Relaxed surfaces of K2Ga7Te (R-3m)

Miller indices refer to the conventional cell with roughly a = 6.5 Å, c = 45.1 Å. A slab's termination, or an adsorbate's site, needn't be the most stable one. Unless it was free, the lattice is the bulk crystal's, which may come from another functional.

A (0001) slab (14 Ga, 4 K and 2 Te atoms), relaxed in r2SCAN+rVV10:
20
Lattice="6.5311 0 0 -3.2656 5.6561 0 0 0 27.6341" pbc="T T F"
K 0 0 7.944
Te 3.266 1.885 7.882
K 0 3.771 9.852
Ga 3.266 1.885 10.492
Ga 1.341 0.774 11.624
Ga 5.19 0.774 11.624
Ga 3.266 4.107 11.624
Ga 0 2.267 13.28
Ga -1.302 4.523 13.28
Ga 1.302 4.523 13.28
Ga 1.963 1.134 14.354
Ga 4.568 1.134 14.354
Ga 3.266 3.389 14.354
Ga 0 1.549 16.01
Ga -1.924 4.882 16.01
Ga 1.924 4.882 16.01
Ga 0 3.771 17.143
K 3.266 1.885 17.782
K 0 0 19.69
Te 0 3.771 19.752

A (11-23) slab (56 Ga, 16 K and 8 Te atoms), relaxed in r2SCAN+rVV10 with the first 30 atoms held:
80
Lattice="11.3122 0 0 -1.8854 15.6898 0 0 0 29.1997" pbc="T T F"
K 1.885 9.055 12.17
Ga 8.656 15.388 12.152
Ga 5.656 9.756 12.319
Ga 7.885 10.832 12.548
Ga 0.38 12.453 12.893
Ga 7.162 13.489 13.113
Ga -0.343 15.11 13.458
Ga 3.771 0.497 13.687
K 7.541 1.197 13.836
Ga -1.114 10.554 13.854
Te 3.771 3.05 14.23
Ga 2.638 12.182 14.168
K 0 3.186 14.259
Ga 4.542 10.43 14.435
Ga 4.903 13.218 14.388
Ga 8.294 12.045 14.811
Ga 8.656 14.832 14.764
K 3.771 6.387 14.94
Te 0 6.523 14.969
Ga -0.753 13.081 15.032
Ga 3 14.709 15.346
K 7.541 8.375 15.364
Ga 0 9.076 15.513
Ga 2.228 10.152 15.742
Ga 6.036 11.774 16.087
Ga 1.506 12.809 16.307
Ga 5.313 14.431 16.652
Ga 7.541 15.507 16.881
K 1.885 0.518 17.03
Ga 4.542 9.874 17.048
Ga 5.525 14.915 7.447
Ga 4.69 11.579 7.902
Ga 3.282 13.817 8.104
K 3.443 8.352 8.679
Ga 4.724 0.653 8.918
Te 0.035 7.853 9.243
K 7.628 9.749 9.202
Ga 2.339 11.702 9.256
Ga 6.068 13.166 9.471
Ga 0.299 10.357 9.557
Ga 1.389 14.272 9.816
Ga 7.009 -0.001 10.018
Ga 4.55 11.339 10.681
K 1.815 1.78 10.828
Ga 8.174 12.988 10.764
Ga 8.993 1.144 10.891
Ga -0.743 13.973 11.032
K 5.786 3.696 11.198
Ga -1.236 11.294 11.232
Te 9.277 3.591 11.544
Te 5.552 7.223 11.583
Ga 2.594 12.781 11.628
Ga 2.979 15.467 11.559
Ga 4.963 13.764 11.809
K 9.292 7.004 11.971
K 5.791 2.569 17.229
Ga 8.235 11.499 17.391
Te 9.531 2.35 17.617
Ga -1.094 9.796 17.641
Ga -0.709 12.482 17.572
Te 5.806 5.982 17.656
K 9.297 5.877 18.002
Ga 3.122 13.968 17.968
Ga 2.628 11.289 18.168
Ga 6.09 8.429 18.309
K 1.956 7.793 18.371
Ga 5.023 12.275 18.436
Ga 8.648 13.924 18.519
Ga 8.074 9.574 19.182
Ga 0.496 10.99 19.383
Ga 1.586 14.906 19.643
Ga 7.129 12.097 19.729
Ga -0.453 13.561 19.943
Te 3.735 1.719 19.957
K 5.57 15.513 19.998
Ga -0.954 8.92 20.282
K 0.328 1.221 20.521
Ga 9.916 11.445 21.096
Ga 8.508 13.684 21.297
Ga 7.673 10.347 21.753

A (21-31) slab (70 Ga, 20 K and 10 Te atoms), relaxed in r2SCAN+rVV10 with the first 42 atoms held:
100
Lattice="15.8027 0 0 -4.0489 16.7986 0 0 0 28.3288" pbc="T T F"
Ga -1.915 10.202 12.007
Ga 13.669 6.596 12.051
Ga -1.557 15.841 12.219
K 5.891 15.386 12.309
Ga -0.565 4.687 12.429
Ga 11.78 14.517 12.481
Te 2.578 14.587 12.467
Ga 0.59 7.01 12.607
Ga 0.044 13.976 12.588
K 8.765 12.27 12.926
Ga 1.94 1.506 13.092
Ga 12.513 4.517 13.101
K 1.639 10.552 13.267
Ga 10.361 8.845 13.605
Ga 9.814 15.812 13.586
Te 7.826 8.234 13.726
Ga -1.376 8.304 13.712
Ga 15.018 1.336 13.764
K 4.513 7.436 13.884
Ga 11.961 6.98 13.975
Ga -3.265 16.225 14.142
Ga 12.319 12.619 14.187
K 8.59 4.61 14.444
Ga 1.142 5.065 14.354
Ga 14.479 3.741 14.617
Te 5.278 3.811 14.603
Ga -1.915 10.709 14.565
Ga 2.743 3.2 14.724
Ga -0.759 13.032 14.743
K 11.465 1.494 15.062
Ga 0.59 7.529 15.228
Ga 11.164 10.539 15.237
K 0.289 16.575 15.402
Ga 12.513 5.036 15.722
Ga 9.011 14.868 15.741
Ga -2.726 14.327 15.848
Ga 13.669 7.359 15.899
Te 6.476 14.257 15.862
K 3.163 13.459 16.02
Ga 10.612 13.003 16.11
Ga 15.018 1.843 16.322
Ga -0.565 5.449 16.278
Ga 12.031 11.673 7.147
Ga -0.384 11.927 8.17
Ga -2.206 10.02 8.34
Ga 11.141 9.083 8.798
Ga -2.613 12.997 9.193
K 0.304 15.134 9.307
Ga 10.838 11.573 9.55
K 3.207 11.797 9.771
Ga 9.065 13.265 9.802
Ga -0.249 9.893 9.971
Ga 15.474 0.539 10.05
Ga -3.052 15.242 10.148
Te 6.597 12.716 10.22
Ga 13.238 8.322 10.314
K 7.536 9.433 10.301
Ga 2.291 1.099 10.395
Te 3.991 8.402 10.595
Ga 1.456 8.336 10.739
Ga 9.934 15.334 10.834
K 10.351 6.291 10.936
Ga -0.767 12.249 10.942
K 2.953 4.665 11.322
Ga 0.082 2.49 11.543
Ga 11.278 9.77 11.473
Ga 12.35 12.191 11.585
Ga 13.505 0.904 11.687
Ga 11.73 2.56 11.861
Te 9.24 2.132 12.079
K 5.846 1.255 12.209
K 7.258 10.791 16.12
Te 3.864 9.913 16.25
Ga 1.374 9.486 16.468
Ga -0.401 11.142 16.642
Ga -3.295 16.654 16.744
Ga 13.021 9.555 16.786
Ga 1.826 2.275 16.856
K 10.151 7.38 17.007
K 2.752 5.755 17.393
Ga 9.822 16.596 17.387
Ga -0.879 13.51 17.494
Ga 11.647 3.709 17.59
Te 9.113 3.644 17.734
Ga 10.812 10.947 17.933
K 5.568 2.612 18.027
Ga -0.134 3.724 18.015
Te 2.457 16.128 18.109
Ga 12.107 13.602 18.18
Ga -2.371 11.507 18.279
Ga 13.353 2.152 18.357
Ga -0.011 15.579 18.527
K 9.896 0.249 18.558
Ga 2.265 0.472 18.779
K 8.751 13.71 19.022
Ga 11.667 15.847 19.136
Ga 1.962 2.962 19.531
Ga 15.309 2.026 19.989
Ga 13.488 0.119 20.159
Ga 1.073 0.373 21.182

A (12-32) slab (70 Ga, 20 K and 10 Te atoms), relaxed in r2SCAN+rVV10 with the first 36 atoms held:
100
Lattice="17.0992 0 0 7.4838 15.575 0 0 0 25.9153" pbc="T T F"
K 11.681 3.973 11.14
Ga 15.817 3.666 11.206
Ga 22.113 12.93 11.225
Ga 18.573 3.129 11.321
K 5.256 2.952 11.359
Ga 19.618 7.828 11.647
Ga 22.064 10.485 11.749
K 19.327 15.362 12.037
Ga 23.109 15.185 12.075
Ga 19.569 5.384 12.171
Ga 8.766 14.648 12.19
K 12.902 14.341 12.256
Ga 17.291 7.004 12.464
Ga 4.798 6.471 12.578
Te 15.964 12.87 12.572
Ga 8.771 12.218 12.712
Ga 18.306 11.744 12.813
Ga 14.796 1.916 12.947
Te 11.114 11.092 12.953
Ga 2.303 1.383 13.061
Ga 18.311 9.314 13.334
K 14.176 9.621 13.268
Ga 17.124 3.003 13.354
Ga 21.068 8.777 13.449
K 7.751 8.6 13.487
Ga 22.113 13.476 13.775
Ga 17.075 0.559 13.878
Ga 18.12 5.258 14.204
K 14.337 5.435 14.166
Ga 3.777 4.721 14.319
Ga 22.064 11.032 14.299
K 7.913 4.414 14.385
Ga 19.785 12.652 14.592
Te 10.974 2.943 14.7
Ga 7.292 12.119 14.706
Ga 3.782 2.291 14.84
Ga 3.73 3.598 7.749
Ga 18.25 3.89 7.922
Ga 19.617 11.198 8
K 14.487 4.309 8.121
Ga 22.314 11.007 8.085
Ga 7.788 10.682 8.3
K 7.796 3.064 8.402
Ga 4.033 1.348 8.737
Ga 4.788 5.685 8.666
Te 11.028 1.439 8.848
Ga 17.523 6.16 8.902
Ga 20.907 13.253 8.924
Ga 13.254 0.154 8.99
Ga 19.765 7.295 8.992
Ga 6.688 12.986 9.092
Te 13.621 15.492 9.089
K 16.835 13.974 9.18
Ga 17.188 2.128 9.291
K 10.313 12.99 9.44
Ga 2.67 4.769 9.774
Ga 20.651 9.511 9.751
Ga 6.331 9.115 9.898
K 16.973 9.518 9.934
Ga 7.435 15.201 9.877
Ga 14.952 1.376 10.288
K 10.145 8.497 10.308
Ga 2.244 0.781 10.401
Ga 6.248 6.643 10.458
Ga 15.761 6.118 10.709
Te 13.36 7.105 10.727
Ga 19.773 11.778 10.766
Ga 7.262 11.269 10.951
Te 8.513 5.43 11.056
Te 6.163 1.242 14.82
Ga 13.297 1.757 14.983
Ga 17.364 7.584 15.146
Ga 4.671 7.022 15.228
K 16.868 15.445 15.216
Ga 20.748 14.874 15.478
Ga 19.662 8.781 15.603
K 10.229 14.499 15.596
Ga 23.583 14.399 15.677
Ga 16.93 3.528 15.813
K 16.828 10.96 16.095
Ga 19.511 6.246 16.237
K 10.288 10.029 16.361
Ga 17.035 1.025 16.542
Te 13.498 8.52 16.464
Ga 20.566 11.071 16.521
Ga 6.422 8.119 16.642
Ga 6.165 10.701 16.625
Ga 2.098 2.302 16.747
Te 8.676 6.95 16.656
Ga 15.56 7.028 16.789
Ga 14.723 2.702 16.894
K 11.889 5.342 17.246
Ga 19.52 13.414 17.364
K 5.048 4.139 17.482
Ga 7.678 12.726 17.477
Ga 14.613 0.097 17.62
Ga 18.388 4.537 17.655
Ga 15.827 4.784 17.785
Ga 22.151 12.997 17.791
Ga 4.29 8.909 17.886

A (12-35) slab (70 Ga, 20 K and 10 Te atoms), relaxed in r2SCAN+rVV10 with the first 46 atoms held:
100
Lattice="15.8027 0 0 1.3496 17.2269 0 0 0 28.2987" pbc="T T F"
Ga 13.13 9.619 11.945
K 10.115 16.54 11.856
Te 3.928 9.597 12.013
Te 7.826 13.005 12.121
Ga 14.427 12.983 12.189
K 1.639 6.062 12.278
Ga 12.319 0.518 12.364
Ga 11.164 8.017 12.519
Ga 13.888 7.329 12.601
Ga 10.361 12.807 12.712
Ga 15.043 1.016 12.845
K 7.241 9.337 12.784
Ga 10.612 2.376 12.992
Ga 15.595 9.189 13.224
K 3.163 2.228 13.432
Ga 11.164 10.549 13.371
Ga 1.393 15.985 13.505
Ga 12.319 4.236 13.615
Ga 15.043 3.548 13.697
K 8.765 5.504 13.938
Ga 13.888 11.047 13.852
Ga 13.13 15.81 14.027
Te 3.928 15.787 14.095
Te 6.476 1.969 14.204
Ga 13.077 1.946 14.271
Ga 12.319 6.708 14.447
K 1.639 12.252 14.361
Ga 11.164 14.207 14.602
Ga 13.888 13.519 14.684
Ga 9.011 1.77 14.794
Ga 15.043 7.207 14.928
K 7.241 15.527 14.866
Ga 10.612 8.567 15.074
Ga 15.595 15.379 15.307
K 3.163 8.418 15.515
Ga 11.164 16.739 15.453
Ga 15.846 4.949 15.587
Ga 12.319 10.427 15.697
Ga 15.043 9.739 15.78
Ga 12.538 0.011 15.935
K 8.765 11.694 16.02
Ga 11.78 4.773 16.11
Te 2.578 4.75 16.177
Te 6.476 8.159 16.286
K 0.289 1.215 16.443
Ga 13.077 8.136 16.354
Ga 14.482 14.867 7.108
Ga 12.485 12.712 8.314
Ga 15.111 12.84 8.564
Te 7.639 0.297 8.727
K 9.263 14.15 8.901
Ga 10.157 0.106 9.009
Ga 1.592 14.065 9.016
Ga 12.742 15.199 9.124
Ga 15.404 15.791 9.475
K 10.336 10.255 9.95
Ga 13.521 3.264 10.097
Ga 11.351 1.824 10.335
Ga 13.732 11.356 10.265
Ga 14.054 0.858 10.418
K 2.856 16.951 10.418
K 7.931 3.228 10.454
Te 7.714 6.698 10.603
Ga 16.386 12.135 10.647
Ga 10.173 6.363 11.016
Ga 12.074 13.364 10.973
Ga 15.968 2.978 11.176
Ga 11.398 4.257 11.185
K 4.354 13.058 11.474
Ga 13.749 15.341 11.514
Ga 16.387 14.55 11.596
Ga 1.487 10.164 11.725
Ga 14.061 5.023 11.779
Ga 12.146 12.733 16.519
Ga 8.918 7.592 16.574
Ga 9.82 3.206 16.702
Ga 12.457 2.415 16.785
K 6.05 4.697 16.825
Ga 14.809 13.499 17.114
Ga 10.239 14.777 17.123
Ga 14.133 4.392 17.326
Ga 16.034 11.392 17.283
Ga 9.821 5.621 17.652
Te 2.69 11.058 17.696
K 2.474 14.527 17.845
K 7.548 0.804 17.88
Ga 12.153 16.897 17.881
Ga 12.475 6.4 18.034
Ga 14.856 15.932 17.964
Ga 12.686 14.492 18.202
K 15.871 7.5 18.349
Ga 10.803 1.964 18.823
Ga 13.465 2.556 19.174
Ga 14.7 0.423 19.29
Ga 8.812 3.691 19.282
K 1.142 3.606 19.398
Te 1.415 0.232 19.572
Ga 11.096 4.916 19.735
Ga 13.722 5.043 19.985
Ga 11.725 2.889 21.191

A (21-34) slab (70 Ga, 20 K and 10 Te atoms), relaxed in r2SCAN+rVV10 with the first 46 atoms held:
100
Lattice="15.8027 0 0 2.6992 17.0676 0 0 0 27.9826" pbc="T T F"
Ga 11.71 3.146 11.789
Ga 16.587 9.122 11.795
Ga 3.29 14.191 11.777
Ga 12.513 0.804 12.002
Ga 15.018 5.873 11.984
Ga 4.092 11.849 11.99
Ga 15.776 3.501 12.211
Ga 1.94 5.203 12.159
Te 9.176 3.547 12.266
Ga 16.368 13.904 12.407
K 4.338 8.061 12.56
Ga 3.842 16.66 12.636
K 5.863 4.071 12.889
K 11.29 16.959 12.992
Ga 13.311 4.37 13.244
K 12.814 12.969 13.321
Ga 16.587 7.126 13.474
Te 5.278 0.415 13.615
Ga 14.479 0.461 13.67
Ga 15.212 15.827 13.722
Ga 1.94 3.158 13.878
Ga 13.06 9.181 13.891
Ga 17.937 15.157 13.897
Ga 2.743 0.816 14.092
Ga 13.863 6.839 14.104
Ga 16.368 11.908 14.086
Ga 17.126 9.536 14.313
Ga 3.29 11.237 14.261
Te 10.525 9.582 14.368
Ga 15.018 2.871 14.509
Ga 2.492 5.627 14.738
K 5.688 14.096 14.661
K 7.212 10.106 14.991
K 9.94 5.926 15.094
Ga 14.66 10.405 15.346
K 11.465 1.936 15.423
Ga 2.134 13.161 15.576
Te 6.627 6.45 15.717
Ga 13.863 4.794 15.824
Ga 15.829 6.495 15.771
Ga 0.784 4.124 15.999
Ga 3.29 9.193 15.98
Ga 14.41 15.216 15.993
Ga 15.018 0.875 16.187
Ga 4.092 6.85 16.193
Ga 15.212 12.873 16.206
Ga 14.782 11.352 7.167
Ga 2.165 10.261 7.723
Ga 15.613 9.161 8.216
K 4.24 12.925 8.625
K 5.226 8.79 8.733
Ga 16.578 12.096 9.042
Ga 13.098 9.223 9.066
Ga 1.803 8.271 9.541
Ga 13.953 11.617 9.719
Te 5.333 5.49 9.795
Ga 17.199 14.325 9.944
Ga 3.556 16.221 9.918
Ga 16.676 16.753 10.103
Ga 2.943 6.204 10.161
Ga 13.042 13.859 10.183
Ga 14.986 7.692 10.289
Ga 2.419 10.633 10.522
K 3.056 2.141 10.66
K 10.15 10.888 11.011
Te 10.63 14.273 10.954
Ga 14.711 15.452 11.064
Te 6.564 11.285 11.187
K 7.255 14.847 11.239
Ga 15.419 1.255 11.317
K 11.599 6.865 11.359
Ga 15.849 11.556 11.526
Ga 13.938 9.745 11.634
Ga 1.865 0.251 16.349
Ga 2.653 15.508 16.457
K 4.203 3.132 16.623
Ga 16.186 8.742 16.665
K 11.247 12.218 16.743
Te 11.938 15.78 16.795
Ga 3.791 11.613 16.919
Te 7.872 12.791 17.028
K 8.352 16.177 16.971
K 12.747 7.856 17.323
Ga 16.083 16.431 17.46
Ga 0.816 2.305 17.693
Ga 12.86 3.793 17.822
Ga 5.46 13.206 17.8
Ga 1.826 10.311 17.88
Ga 17.106 12.74 18.038
Ga 14.946 10.843 18.065
Te 10.47 4.507 18.188
Ga 4.549 15.447 18.264
Ga 13.999 1.726 18.442
Ga 2.705 0.774 18.917
Ga 17.727 14.968 18.94
K 10.577 1.207 19.249
K 14.262 14.14 19.358
Ga 0.19 0.836 19.767
Ga 16.337 16.803 20.259
Ga 3.72 15.713 20.816

A (11-20) slab (56 Ga, 16 K and 8 Te atoms), relaxed in r2SCAN+rVV10 with the first 32 atoms held:
80
Lattice="11.3122 0 0 3.7707 15.3462 0 0 0 29.2798" pbc="T T F"
Ga 9.047 0.529 13.007
Ga 1.542 2.187 13.007
Ga 3.771 3.288 13.007
K 7.541 4.004 13.007
Te 3.771 5.898 13.007
K 11.312 6.037 13.007
K 3.771 9.309 13.007
Te 11.312 9.448 13.007
K 7.541 11.342 13.007
Ga 11.312 12.059 13.007
Ga 13.541 13.159 13.007
Ga 6.036 14.817 13.007
Ga 6.789 0.529 14.311
Ga 10.541 2.187 14.343
Ga 4.542 13.159 14.343
Ga 8.294 14.817 14.311
Ga 4.885 2.187 14.937
Ga 10.198 13.159 14.937
Ga 1.133 0.529 14.969
Ga 13.95 14.817 14.969
Ga 3.391 0.529 16.273
Ga 7.198 2.187 16.273
Ga 9.427 3.288 16.273
K 1.885 4.004 16.273
Te 9.427 5.898 16.273
K 5.656 6.037 16.273
K 9.427 9.309 16.273
Te 5.656 9.448 16.273
K 13.198 11.342 16.273
Ga 5.656 12.059 16.273
Ga 7.885 13.159 16.273
Ga 11.692 14.817 16.273
Ga 6.742 0.602 7.839
Ga 8.341 14.744 7.839
Ga 4.719 2.382 8.217
Ga 10.364 12.964 8.217
Ga 3.237 0.563 9.574
Ga 11.846 14.783 9.574
Ga 7.076 2.206 9.745
Ga 8.007 13.14 9.745
K 5.902 5.861 9.915
K 9.181 9.486 9.915
K 1.845 3.944 9.966
K 13.238 11.402 9.966
Te 9.465 5.932 10.133
Te 5.618 9.414 10.133
Ga 9.159 3.405 10.192
Ga 5.924 11.941 10.192
Ga 1.18 0.487 10.887
Ga 13.903 14.859 10.887
Ga 4.839 2.118 11.048
Ga 10.244 13.229 11.048
Ga 6.829 0.484 11.653
Ga 10.628 2.089 11.651
Ga 4.455 13.258 11.651
Ga 8.254 14.862 11.653
Ga 1.173 0.484 17.627
Ga 4.972 2.089 17.629
Ga 10.111 13.258 17.629
Ga 13.91 14.862 17.627
Ga 10.495 2.118 18.232
Ga 4.588 13.229 18.232
Ga 6.836 0.487 18.392
Ga 8.247 14.859 18.392
Ga 3.503 3.405 19.087
Te 3.809 5.932 19.147
Te 11.274 9.414 19.147
Ga 11.58 11.941 19.087
K 7.502 3.944 19.313
K 7.581 11.402 19.313
K 11.558 5.861 19.365
K 3.525 9.486 19.365
Ga 1.42 2.206 19.535
Ga 13.663 13.14 19.535
Ga 8.893 0.563 19.706
Ga 6.19 14.783 19.706
Ga 10.376 2.382 21.063
Ga 4.707 12.964 21.063
Ga 1.086 0.602 21.441
Ga 13.997 14.744 21.441

A (11-23) slab (56 Ga, 16 K and 8 Te atoms), relaxed in r2SCAN+rVV10 with the first 32 atoms held:
80
Lattice="11.3122 0 0 -1.8854 15.6898 0 0 0 28.1158" pbc="T T F"
Ga 4.542 12.593 11.715
Ga 8.294 14.221 12.029
Te 9.427 5.089 12.091
K 5.656 5.225 12.12
Ga -0.753 15.257 12.249
Ga -1.114 12.469 12.296
Ga 4.885 1.182 12.625
Ga 2.638 14.084 12.672
K 9.427 8.426 12.801
Te 5.656 8.562 12.83
Ga 4.903 15.12 12.893
Ga 10.541 1.058 13.207
K 1.885 10.414 13.225
Ga 5.656 11.115 13.374
Ga 7.885 12.191 13.603
Ga 0.38 13.813 13.948
Ga 7.162 14.848 14.168
Ga 1.542 0.78 14.513
Ga 3.771 1.856 14.742
K 7.541 2.557 14.891
Ga -1.114 11.913 14.909
Ga 2.638 13.541 15.223
Te 3.771 4.409 15.285
K 0 4.546 15.314
Ga 4.903 14.577 15.444
Ga 4.542 11.79 15.49
Ga 10.541 0.502 15.82
Ga 8.294 13.404 15.866
K 3.771 7.746 15.995
Te 0 7.882 16.024
Ga -0.753 14.44 16.087
Ga 4.885 0.378 16.401
Ga 0.527 15.266 8.159
Ga 2.848 14.607 8.486
Ga 1.729 1.884 8.67
Ga 6.76 0.338 8.85
K 7.231 4.092 8.918
Ga 4.767 12.857 8.938
Ga -0.922 13.388 8.912
Ga 3.515 3.446 9.006
Ga 9.053 1.258 9.081
Te 4.166 5.885 9.109
K 0.565 5.769 9.42
Ga 8.317 14.647 9.437
K 3.618 9.37 9.816
Ga 4.824 1.598 10.031
K 7.785 11.184 10.089
Te 0.178 9.045 10.229
Ga -0.039 1.256 10.303
Ga 0.177 11.644 10.28
Ga 2.344 12.87 10.392
Ga 6.05 14.487 10.669
Ga 1.31 15.412 10.832
Ga 7.151 1.411 11.355
Ga 9.338 2.537 11.577
K 1.959 3.271 12.219
K 7.468 9.701 15.896
Ga 0.088 10.434 16.538
Ga 2.276 11.56 16.76
Ga 6.232 13.249 17.284
Ga 1.491 14.174 17.447
Ga 7.083 0.101 17.723
Ga 9.25 1.327 17.836
Ga 9.465 11.715 17.813
Te 9.249 3.926 17.886
K 1.642 1.787 18.027
Ga 4.603 11.373 18.085
K 5.809 3.601 18.3
K 8.862 7.202 18.696
Ga -0.776 14.014 18.679
Te 5.261 7.086 19.007
Ga 0.374 11.713 19.035
Ga 5.912 9.525 19.11
Ga 4.66 0.114 19.178
K 2.196 8.879 19.198
Ga 8.463 15.273 19.203
Ga 2.667 12.633 19.266
Ga 7.698 11.088 19.445
Ga 4.693 14.054 19.63
Ga 7.014 13.395 19.957

A (11-29) slab (56 Ga, 16 K and 8 Te atoms), relaxed in r2SCAN+rVV10 with the first 46 atoms held:
80
Lattice="11.3122 0 0 -1.8854 18.2066 0 0 0 30.3144" pbc="T T F"
Ga 3.771 16.071 12.012
Ga 5.313 4.236 12.205
Ga 2.638 0.891 12.397
Ga 10.559 2.137 12.412
Ga 5.999 16.998 12.604
Ga 7.541 5.164 12.797
Ga 4.903 1.783 12.967
K 0 5.767 13.183
Ga 3 3.517 13.331
K 1.885 11.996 13.285
Te 9.427 12.114 13.36
Ga 0.38 0.189 13.496
Ga 8.313 16.28 13.73
Ga 8.656 3.197 13.832
Ga 7.162 1.082 14.066
Te 7.541 7.364 14.202
Ga 2.657 15.96 14.231
K 3.771 7.481 14.277
K 5.656 13.71 14.379
Ga 0.753 17.694 14.595
Ga 9.427 14.314 14.764
Ga 10.969 2.479 14.958
Ga 6.409 17.34 15.149
Ga 4.903 0.38 15.165
Ga 0.343 15.241 15.357
Ga 1.885 3.406 15.55
Ga 10.559 0.026 15.719
K 5.656 4.01 15.935
K 7.541 10.239 16.038
Ga 8.656 1.76 16.084
Te 3.771 10.356 16.112
Ga 4.15 16.639 16.249
Ga 2.657 14.523 16.482
Ga 3 1.44 16.584
Ga -0.38 17.531 16.818
Te 1.885 5.606 16.954
K 9.427 5.724 17.029
Ga 8.313 14.203 16.983
K 0 11.953 17.132
Ga 6.409 15.937 17.348
Ga 3.771 12.556 17.517
Ga 5.313 0.722 17.71
Ga 0.753 15.583 17.902
Ga 8.674 16.829 17.917
Ga 5.999 13.484 18.109
Ga 7.541 1.649 18.302
K 1.717 15.761 8.434
Ga 4.727 1.115 8.491
Te 9.63 15.124 8.67
K 5.763 17.299 9.108
Ga 3.159 3.007 9.502
Ga 5.311 4.354 9.542
Ga -1.522 17.419 9.727
Ga 2.347 0.637 9.82
Ga 6.082 2.078 10.589
Te 3.751 13.77 10.748
K 7.401 13.575 10.836
Ga 2.701 18.119 11.008
Ga 2.956 5.159 11.13
Ga 1.348 2.906 11.297
Ga 8.194 17.857 11.521
Ga 8.187 1.418 11.709
K 0.022 15.135 11.914
K -0.022 2.585 18.4
Ga 3.125 16.302 18.605
Ga 1.233 18.07 18.793
Ga -1.348 14.814 19.018
Ga 8.356 12.561 19.185
Ga 6.725 17.808 19.306
K 3.911 4.145 19.478
Te 7.561 3.95 19.567
Ga 5.23 15.642 19.726
Ga 8.965 17.083 20.495
Ga 1.522 0.301 20.588
Ga 6.001 13.366 20.772
Ga 8.153 14.713 20.813
K 5.549 0.421 21.206
Te 1.682 2.596 21.645
Ga 6.585 16.605 21.823
K 9.595 1.959 21.881
